Relaxed structures: Fm-3m Pd(111) on P4/mbm Hf3Ge2(100)

15 cells of Pd(111) on 4 of Hf3Ge2(100), with [31-4] along [01-2]; the film is strained by +2.9% and +2.9% in the plane and −2.5% along its normal. The learned potential PET-MAD placed the film on the substrate, for up to three pairs of terminations. DFT then relaxed up to 6 Å on each side of the interface, with the rest of the substrate held and the rest of the film rigid, and the same atoms of each slab alone.

The interface (Ge32Hf48Pd90), relaxed in r2SCAN+rVV10:
170
Lattice="7.3683 7.0883 0 -7.3683 7.0883 0 0 0 40.32" pbc="T T F"
Ge 0 2.688 7.3
Ge -3.684 9.777 7.3
Ge 0 9.777 7.3
Ge 3.684 9.777 7.3
Hf -1.843 4.573 7.737
Hf 1.841 4.573 7.737
Hf -1.843 11.661 7.737
Hf 1.841 11.661 7.737
Hf -5.528 8.353 8.702
Hf -1.844 8.353 8.702
Hf 1.84 8.353 8.702
Hf 5.524 8.353 8.702
Ge -3.684 6.18 8.89
Ge 0 6.18 8.89
Ge 3.684 6.18 8.89
Ge 0 13.268 8.89
Hf -3.683 3.55 9.955
Hf 0.001 3.55 9.955
Hf 3.685 3.55 9.955
Hf 0.001 10.638 9.955
Ge 0 0.92 10.82
Ge -3.684 8.008 10.82
Ge 0 8.008 10.82
Ge 3.684 8.008 10.82
Hf -5.526 5.891 11.077
Hf -1.842 5.891 11.077
Hf 1.842 5.891 11.077
Hf 5.526 5.89 11.077
Hf -1.842 2.339 12.247
Hf 1.842 2.339 12.247
Hf -1.842 9.428 12.247
Hf 1.842 9.428 12.247
Ge -3.684 4.47 12.527
Ge 0 4.47 12.527
Ge 3.684 4.47 12.527
Ge 0 11.558 12.527
Hf 0 0 13.452
Hf -3.684 7.088 13.452
Hf 0 7.088 13.452
Hf 3.684 7.088 13.452
Ge 0 2.619 14.377
Ge -3.684 9.707 14.377
Ge 0 9.707 14.377
Ge 3.684 9.707 14.377
Hf -1.842 4.749 14.657
Hf 1.842 4.749 14.657
Hf -1.842 11.837 14.657
Hf 1.842 11.837 14.657
Hf -5.519 8.309 15.806
Hf -1.839 8.31 15.821
Hf 1.839 8.295 15.807
Hf 5.515 8.308 15.795
Ge -3.689 6.181 16.071
Ge -0.016 6.173 16.084
Ge 3.694 6.155 16.066
Ge 0.002 13.258 16.068
Hf -0.026 3.557 16.963
Hf -3.668 10.621 16.983
Hf 0.042 10.639 17.032
Hf 3.638 10.637 16.999
Ge -0.019 0.982 17.933
Ge 3.671 7.991 17.939
Ge 0.018 8.028 18.011
Ge -3.687 8.054 17.998
Hf -1.909 5.931 18.198
Hf 1.855 5.858 18.152
Hf 5.562 5.861 18.171
Hf -5.553 5.97 18.174
Hf -1.907 2.447 19.326
Hf 1.827 2.381 19.47
Ge -0.077 4.444 19.496
Ge 3.698 4.359 19.547
Hf -1.818 9.42 19.546
Hf 1.906 9.408 19.536
Ge -3.812 4.488 19.575
Ge 0.16 11.526 19.695
Hf -0.134 0.135 20.537
Hf 3.813 6.977 20.551
Hf 0.171 7.055 20.621
Pd 1.756 4.792 21.029
Pd -2.028 5.166 21.081
Pd -1.794 11.89 21.078
Pd -0.415 3.035 21.605
Hf -4.258 6.576 21.712
Pd 0.027 9.75 21.736
Pd -3.622 9.896 21.681
Pd 4.478 9.266 21.763
Pd 2.582 10.958 21.804
Pd -1.949 7.837 21.965
Pd 1.507 1.462 22.152
Pd 2.105 8.036 22.18
Pd 0.596 12.534 22.22
Pd 5.736 7.098 22.529
Pd 3.578 5.47 22.661
Pd -0.103 5.739 22.742
Pd -1.982 4.167 23.829
Pd -4.386 5.455 24.085
Pd -4.098 8.13 24.066
Pd -1.678 9.553 24.104
Pd 0.672 2.993 24.205
Pd -6.714 7.065 24.299
Pd 0.634 8.148 24.304
Pd 3.115 9.788 24.253
Pd 0.686 10.926 24.291
Pd -1.628 12.312 24.335
Pd -1.633 1.64 24.428
Pd 3.318 3.628 24.404
Pd -1.813 6.784 24.444
Pd 1.562 5.534 24.526
Pd 3.552 7.21 24.485
Pd -3.23 4.161 26.391
Pd -0.704 5.452 26.413
Pd -5.754 8.345 26.431
Pd 1.548 12.58 26.448
Pd 4.071 5.442 26.489
Pd -3.397 6.86 26.494
Pd 6.461 6.919 26.469
Pd -0.848 8.277 26.513
Pd -3.222 9.598 26.538
Pd 1.624 9.758 26.519
Pd -0.85 11.081 26.52
Pd -0.771 2.755 26.556
Pd 1.698 3.995 26.596
Pd 1.687 7.02 26.594
Pd 4.12 8.493 26.598
Pd 0.005 1.248 28.692
Pd -2.451 2.666 28.692
Pd 2.461 2.666 28.692
Pd 0.005 4.083 28.692
Pd -2.451 5.501 28.692
Pd 2.461 5.501 28.692
Pd -4.907 6.919 28.692
Pd 0.005 6.919 28.692
Pd 4.918 6.919 28.692
Pd -2.451 8.336 28.692
Pd 2.461 8.336 28.692
Pd 0.005 9.754 28.692
Pd -2.451 11.172 28.692
Pd 2.462 11.172 28.692
Pd 0.005 12.589 28.692
Pd 0.825 2.665 30.855
Pd -1.631 4.083 30.855
Pd 3.281 4.082 30.855
Pd -4.088 5.5 30.855
Pd 0.825 5.5 30.855
Pd -6.544 6.918 30.855
Pd -1.631 6.918 30.855
Pd 3.281 6.918 30.855
Pd -4.088 8.336 30.855
Pd 0.825 8.335 30.855
Pd 5.737 8.335 30.855
Pd -1.631 9.753 30.855
Pd 3.281 9.753 30.855
Pd 0.825 11.171 30.855
Pd -1.632 12.588 30.855
Pd -0.811 2.667 33.045
Pd -3.267 4.085 33.045
Pd 1.645 4.085 33.045
Pd -0.811 5.503 33.045
Pd 4.101 5.503 33.045
Pd -3.267 6.92 33.045
Pd 1.645 6.92 33.045
Pd 6.557 6.92 33.045
Pd -5.723 8.338 33.045
Pd -0.811 8.338 33.045
Pd 4.101 8.338 33.045
Pd -3.267 9.756 33.045
Pd 1.645 9.756 33.045
Pd -0.811 11.173 33.045
Pd 1.645 12.591 33.045

The strained slab of Fm-3m Pd(111) alone (Pd90), relaxed in r2SCAN+rVV10:
90
Lattice="7.3683 7.0883 0 -7.3683 7.0883 0 0 0 24" pbc="T T F"
Pd -0.029 1.25 6.567
Pd -2.486 2.671 6.568
Pd 2.424 2.67 6.568
Pd -0.03 4.088 6.568
Pd -2.487 5.505 6.567
Pd 2.426 5.509 6.567
Pd -4.944 6.917 6.566
Pd -0.03 6.925 6.568
Pd 4.883 6.924 6.567
Pd -2.49 8.34 6.567
Pd 2.428 8.345 6.567
Pd -0.034 9.756 6.567
Pd -2.488 11.177 6.567
Pd 2.424 11.169 6.568
Pd -0.032 12.591 6.567
Pd 0.786 2.669 8.757
Pd -1.668 4.089 8.757
Pd 3.241 4.087 8.757
Pd -4.124 5.505 8.756
Pd 0.788 5.505 8.757
Pd 5.698 5.505 8.757
Pd -6.58 6.921 8.757
Pd -1.668 6.923 8.757
Pd 3.244 6.924 8.757
Pd -4.126 8.34 8.757
Pd 0.79 8.341 8.758
Pd 5.701 8.339 8.757
Pd -1.67 9.757 8.756
Pd 3.246 9.759 8.759
Pd 0.788 11.175 8.757
Pd -0.85 2.668 10.917
Pd -3.305 4.086 10.917
Pd 1.607 4.085 10.917
Pd -0.85 5.504 10.917
Pd 4.063 5.503 10.916
Pd -3.305 6.922 10.916
Pd 1.607 6.92 10.918
Pd 6.519 6.919 10.917
Pd -5.762 8.338 10.916
Pd -0.849 8.339 10.916
Pd 4.063 8.338 10.917
Pd -3.305 9.756 10.917
Pd 1.608 9.756 10.917
Pd -0.848 11.173 10.916
Pd 1.608 12.591 10.917
Pd -0.029 1.248 13.081
Pd -2.485 2.666 13.081
Pd 2.427 2.666 13.081
Pd -0.029 4.083 13.081
Pd -2.485 5.501 13.081
Pd 2.427 5.501 13.081
Pd -4.941 6.919 13.081
Pd -0.029 6.919 13.081
Pd 4.883 6.919 13.081
Pd -2.485 8.336 13.081
Pd 2.427 8.336 13.081
Pd -0.029 9.754 13.081
Pd -2.485 11.172 13.081
Pd 2.427 11.172 13.081
Pd -0.029 12.589 13.081
Pd 0.79 2.665 15.244
Pd -1.666 4.082 15.244
Pd 3.246 4.082 15.244
Pd -4.122 5.5 15.244
Pd 0.79 5.5 15.244
Pd 5.702 5.5 15.244
Pd -6.578 6.918 15.244
Pd -1.666 6.918 15.244
Pd 3.246 6.918 15.244
Pd -4.122 8.335 15.244
Pd 0.79 8.335 15.244
Pd 5.702 8.335 15.244
Pd -1.666 9.753 15.244
Pd 3.246 9.753 15.244
Pd 0.79 11.171 15.244
Pd -0.846 2.667 17.434
Pd -3.302 4.085 17.434
Pd 1.61 4.085 17.434
Pd -0.846 5.503 17.434
Pd 4.066 5.503 17.434
Pd -3.302 6.92 17.434
Pd 1.61 6.92 17.434
Pd 6.522 6.92 17.434
Pd -5.758 8.338 17.434
Pd -0.846 8.338 17.434
Pd 4.066 8.338 17.434
Pd -3.302 9.756 17.434
Pd 1.61 9.756 17.434
Pd -0.846 11.173 17.434
Pd 1.61 12.591 17.434

The interface (Ge32Hf48Pd90), relaxed in r2SCAN+rVV10:
170
Lattice="7.3683 7.0883 0 -7.3683 7.0883 0 0 0 40.32" pbc="T T F"
Hf -0.002 0.029 7.255
Hf -3.686 7.117 7.255
Hf -0.002 7.117 7.255
Hf 3.682 7.117 7.255
Ge -0.003 2.677 8.015
Ge -3.687 9.765 8.015
Ge -0.002 9.765 8.015
Ge 3.682 9.765 8.015
Hf -1.845 4.726 8.359
Hf 1.84 4.726 8.359
Hf -1.844 11.814 8.359
Hf 1.84 11.814 8.359
Hf -5.528 8.298 9.464
Hf -1.844 8.298 9.464
Hf 1.84 8.298 9.464
Hf 5.525 8.298 9.464
Ge -3.684 6.151 9.776
Ge 0 6.151 9.776
Ge 3.684 6.151 9.776
Ge 0 13.24 9.776
Hf -0.001 3.543 10.695
Hf 3.683 3.542 10.695
Hf -0.001 10.631 10.695
Hf 3.683 10.631 10.695
Ge 0.001 0.924 11.617
Ge -3.683 8.013 11.617
Ge 0.001 8.013 11.617
Ge 3.685 8.013 11.617
Hf -5.527 5.89 11.906
Hf -1.843 5.89 11.906
Hf 1.841 5.89 11.906
Hf 5.525 5.89 11.906
Hf -1.842 2.339 13.031
Hf 1.842 2.339 13.031
Hf -1.842 9.428 13.031
Hf 1.842 9.428 13.031
Ge -3.684 4.47 13.31
Ge 0 4.47 13.31
Ge 3.684 4.47 13.31
Ge 0 11.558 13.31
Hf 0 0 14.235
Hf -3.684 7.088 14.235
Hf 0 7.088 14.235
Hf 3.684 7.088 14.235
Ge 0 2.619 15.161
Ge -3.684 9.707 15.161
Ge 0 9.707 15.161
Ge 3.684 9.707 15.161
Hf -1.843 4.743 15.461
Hf 1.83 4.756 15.463
Hf -1.83 11.845 15.46
Hf 1.85 11.832 15.463
Hf -5.528 8.275 16.52
Hf -1.832 8.278 16.524
Hf 1.823 8.261 16.552
Hf 5.546 8.262 16.553
Ge -3.677 6.139 16.865
Ge -0.019 6.142 16.873
Ge 3.684 6.13 16.88
Ge 0.02 13.226 16.87
Hf -0.039 3.515 17.809
Hf 3.684 3.558 17.789
Hf 0.047 10.6 17.797
Hf 3.692 10.6 17.811
Ge -3.676 8.033 18.548
Ge 0.073 0.862 18.626
Ge -0.057 7.962 18.641
Ge 3.677 7.962 18.571
Hf 1.77 5.834 19.063
Hf 5.588 5.842 19.063
Hf -5.441 5.88 19.104
Hf -1.893 5.891 19.114
Hf 1.917 2.33 20.03
Hf -1.918 9.432 20.033
Hf -1.79 2.01 20.12
Hf 1.805 9.105 20.18
Ge -3.64 4.046 20.403
Ge -0.093 4.291 20.435
Ge 0.097 11.394 20.37
Ge 3.682 4.435 20.495
Pd 3.653 6.908 20.893
Pd -3.694 7.301 20.931
Pd -6.286 6.224 21.731
Pd -1.197 6.162 21.822
Pd 1.696 4.746 21.998
Pd -1.676 11.823 21.968
Pd 1.232 7.465 22.112
Pd 6.049 7.508 22.085
Pd 0.962 1.877 22.249
Pd 3.632 9.193 22.24
Pd -3.717 9.784 22.232
Pd -1.418 3.465 22.301
Pd -1.071 8.909 22.287
Pd 1.198 10.537 22.324
Pd -3.851 5.098 22.429
Pd -5.232 7.429 24.139
Pd 4.422 4.617 24.302
Pd 2.118 6.078 24.323
Pd 4.426 7.472 24.258
Pd -0.439 13.148 24.263
Pd -0.561 1.81 24.426
Pd 2.024 3.197 24.392
Pd -0.264 4.69 24.354
Pd -2.673 6.126 24.439
Pd -0.33 7.456 24.401
Pd 1.995 8.923 24.41
Pd -0.494 10.401 24.428
Pd -2.932 3.325 24.493
Pd -2.817 8.825 24.457
Pd 1.98 11.804 24.518
Pd 5.301 6.08 26.504
Pd -6.928 7.466 26.498
Pd 0.395 3.205 26.574
Pd 2.852 4.641 26.557
Pd -1.996 4.656 26.597
Pd -4.458 6.119 26.559
Pd 0.452 6.068 26.581
Pd -1.996 7.507 26.629
Pd 2.868 7.489 26.555
Pd -4.523 8.874 26.551
Pd 0.396 8.939 26.588
Pd 5.28 8.875 26.59
Pd 2.833 10.335 26.618
Pd -2.09 10.351 26.585
Pd 0.363 11.778 26.604
Pd 1.223 1.823 28.747
Pd -1.233 3.24 28.747
Pd -3.689 4.658 28.747
Pd 1.223 4.658 28.747
Pd -6.145 6.075 28.747
Pd -1.233 6.076 28.747
Pd 3.679 6.076 28.747
Pd -3.689 7.493 28.747
Pd 1.223 7.493 28.747
Pd 6.135 7.493 28.747
Pd -1.233 8.911 28.747
Pd 3.679 8.911 28.747
Pd -3.689 10.329 28.747
Pd 1.223 10.329 28.747
Pd -1.233 11.746 28.747
Pd -0.414 1.822 30.91
Pd -2.87 3.239 30.91
Pd 2.042 3.239 30.91
Pd -0.414 4.657 30.91
Pd 4.498 4.657 30.91
Pd -2.87 6.075 30.91
Pd 2.042 6.075 30.91
Pd -5.326 7.492 30.91
Pd -0.414 7.492 30.91
Pd 4.498 7.492 30.91
Pd -2.87 8.91 30.91
Pd 2.042 8.91 30.91
Pd -0.414 10.328 30.91
Pd 2.042 11.745 30.91
Pd -0.414 13.163 30.91
Pd 0.407 0.407 33.1
Pd 0.406 3.242 33.1
Pd -2.05 4.66 33.1
Pd 2.863 4.66 33.1
Pd -4.506 6.077 33.1
Pd 0.406 6.077 33.1
Pd 5.319 6.077 33.1
Pd -2.05 7.495 33.1
Pd 2.863 7.495 33.1
Pd -4.506 8.913 33.1
Pd 0.406 8.913 33.1
Pd 5.319 8.913 33.1
Pd -2.05 10.33 33.1
Pd 2.863 10.33 33.1
Pd 0.407 11.748 33.1
